Relaxed surfaces of Sr2CaGe2N2 (P21/m)

Miller indices refer to the conventional cell with roughly a = 8.9 Å, b = 3.9 Å, c = 9.5 Å, beta = 110.6°. A slab's termination, or an adsorbate's site, needn't be the most stable one. Unless it was free, the lattice is the bulk crystal's, which may come from another functional.

A (20-1) slab (6 Ca, 12 Ge, 12 N and 12 Sr atoms), relaxed in r2SCAN:
42
Lattice="3.8192 0 0 0 17.7622 0 0 0 27.3825" pbc="T T F"
Ca 2.864 6.026 7.852
Sr 0.955 9.633 8.009
N 0.955 4.536 8.573
Ge 2.864 12.113 8.662
Ge 0.955 0.396 8.762
N 0.955 7.39 8.998
Sr 0.955 14.646 9.021
Sr 2.864 2.963 9.35
N 2.864 10.425 9.504
Ge 2.864 17.076 9.793
Ge 0.955 5.744 9.991
N 2.864 13.269 10.151
Sr 2.864 8.235 10.675
Ca 0.955 11.699 10.99
Ca 2.864 14.377 12.232
Sr 0.955 0.041 12.302
Ge 2.864 2.644 12.864
N 0.955 12.759 13.111
Sr 0.955 5.277 13.151
Ge 0.955 8.899 13.202
N 0.955 15.629 13.559
N 2.864 1.032 13.824
Ge 2.864 7.762 14.18
Sr 2.864 11.384 14.232
N 2.864 3.902 14.272
Ge 0.955 14.017 14.518
Sr 2.864 16.62 15.081
Ca 0.955 2.284 15.151
Ca 2.864 4.962 16.393
Sr 0.955 8.426 16.707
N 0.955 3.392 17.232
Ge 2.864 10.917 17.392
Ge 0.955 17.347 17.589
N 0.955 6.236 17.879
Sr 0.955 13.698 18.033
Sr 2.864 2.015 18.361
N 2.864 9.271 18.384
Ge 2.864 16.265 18.621
Ge 0.955 4.548 18.72
N 2.864 12.125 18.809
Sr 2.864 7.028 19.373
Ca 0.955 10.635 19.53

A (101) slab (4 Ca, 8 Ge, 8 N and 8 Sr atoms), relaxed in r2SCAN:
28
Lattice="3.8192 0 0 0 15.0507 0 0 0 26.0415" pbc="T T F"
Sr 0.955 13.665 7.907
Sr 2.864 4.96 8.937
N 0.955 3.279 9.157
N 2.864 14.267 9.352
Ca 2.864 1.552 9.656
Ge 0.955 7.493 9.655
Ge 2.864 12.403 9.924
Ge 0.955 3.334 11.025
Ge 2.864 8.001 11.051
Ca 0.955 14.205 11.422
N 0.955 1.497 11.464
Sr 0.955 10.547 11.732
N 2.864 12.51 11.789
Sr 0.955 5.984 12.837
Sr 2.864 1.877 13.204
N 0.955 10.401 14.253
Sr 2.864 12.365 14.31
N 2.864 6.363 14.577
Ca 2.864 8.707 14.62
Ge 2.864 4.526 15.017
Ge 0.955 14.91 14.99
Ge 0.955 10.509 16.117
Ge 2.864 0.368 16.386
Ca 0.955 6.309 16.385
N 0.955 8.644 16.69
N 2.864 4.581 16.884
Sr 0.955 2.901 17.105
Sr 2.864 9.246 18.135

A (30-1) slab (8 Ca, 16 Ge, 16 N and 16 Sr atoms), relaxed in r2SCAN with the first 20 atoms held:
56
Lattice="3.8192 0 0 0 26.4612 0 0 0 27.7714" pbc="T T F"
N 0.955 4.252 12.145
N 0.955 7.169 12.135
N 2.864 10.346 12.072
N 2.864 13.263 12.062
Ge 0.955 0.469 12.997
Ca 0.955 11.801 13.204
Ge 0.955 5.718 13.315
Sr 2.864 3.09 13.511
Sr 2.864 8.342 13.554
Sr 0.955 18.119 13.607
Sr 0.955 23.371 13.65
Ge 2.864 20.743 13.846
Ca 2.864 14.661 13.957
Ge 2.864 25.992 14.164
N 2.864 19.292 15.026
N 2.864 22.209 15.016
N 0.955 13.198 15.099
N 0.955 16.115 15.089
Ge 0.955 9.416 15.951
Ca 0.955 20.747 16.158
Sr 0.955 0.383 7.752
Sr 0.955 5.412 7.829
Ge 2.864 2.933 7.873
Ca 2.864 23.261 8.247
N 2.864 1.467 9.088
N 2.864 4.424 9.101
N 0.955 24.808 9.139
N 0.955 21.924 9.219
Ge 0.955 17.88 10.07
Ca 0.955 2.891 10.228
Sr 2.864 20.5 10.248
Ge 0.955 23.357 10.41
Sr 2.864 25.929 10.619
Sr 0.955 9.209 10.672
Sr 0.955 14.414 10.765
Ge 2.864 11.804 10.871
Ca 2.864 5.679 11.081
Ge 2.864 16.947 11.242
Ge 0.955 14.667 16.28
Sr 2.864 12.038 16.405
Sr 0.955 0.582 16.533
Sr 2.864 17.289 16.566
Ge 2.864 3.148 16.74
Sr 0.955 5.976 16.895
Ca 2.864 23.599 16.909
Ge 2.864 8.567 17.174
N 2.864 4.579 17.931
N 2.864 1.707 18.014
N 0.955 22.188 18.019
N 0.955 25.103 18.097
Ca 0.955 3.253 18.904
Ge 0.955 18.506 18.933
Ge 0.955 23.612 19.259
Sr 2.864 21.061 19.371
Sr 2.864 26.163 19.418
Ge 2.864 17.651 20.158

A (11-1) slab (8 Ca, 16 Ge, 16 N and 16 Sr atoms), relaxed in r2SCAN:
56
Lattice="9.6565 0 0 -4.5707 9.0804 0 0 0 29.1804" pbc="T T F"
Sr 5.582 5.996 8.039
Ge 4.255 8.658 8.433
Ca 1.804 6.299 8.597
Sr 5.829 0.755 9.042
Ge -1.015 6.222 9.038
N -0.044 7.799 9.083
N 3.62 5.124 9.416
Ge 4.593 3.573 9.504
Sr 2.399 0.05 9.781
N 0.154 5.126 9.976
N 3.685 2.141 10.089
Ge 9.045 1.038 10.304
Ca 1.884 3.838 10.87
Sr -1.797 4.014 11.16
Sr 4.021 6.78 11.317
Ca 0.254 6.974 11.66
Ge 7.197 0.583 11.872
Ge -2.624 7.008 12.335
N -1.622 8.598 12.383
Sr 4.238 1.626 12.509
N 2.069 5.877 12.731
N -1.461 5.764 13.15
Sr 0.874 0.892 13.255
N 2.144 3.036 13.378
Ge 3.182 4.588 13.502
Ge 7.521 2.006 13.831
Ca 0.333 4.714 14.266
Sr 6.235 4.857 14.592
Sr 2.466 7.607 14.588
Ca -1.289 7.751 14.914
Ge 5.75 1.378 15.35
Ge 5.519 7.876 15.678
N 1.471 0.348 15.802
Sr 2.741 2.492 15.925
N 0.505 6.7 16.031
N -3.026 6.588 16.449
Sr -0.623 1.758 16.672
N 0.666 3.867 16.797
Ge 1.668 5.456 16.845
Ge 6.074 2.801 17.309
Ca -1.21 5.491 17.52
Sr 4.679 5.684 17.863
Sr 0.841 8.45 18.021
Ca -2.84 8.626 18.31
Ge 4.226 2.346 18.876
N -0.07 1.243 19.092
N -1.11 7.338 19.204
Sr 1.215 3.334 19.399
Ge 4.108 8.891 19.677
N 5.08 7.34 19.764
Sr 7.442 2.629 20.138
N -0.913 4.666 20.097
Ge 0.058 6.242 20.142
Ca -2.76 6.165 20.584
Ge 4.446 3.806 20.748
Sr 3.118 6.468 21.142
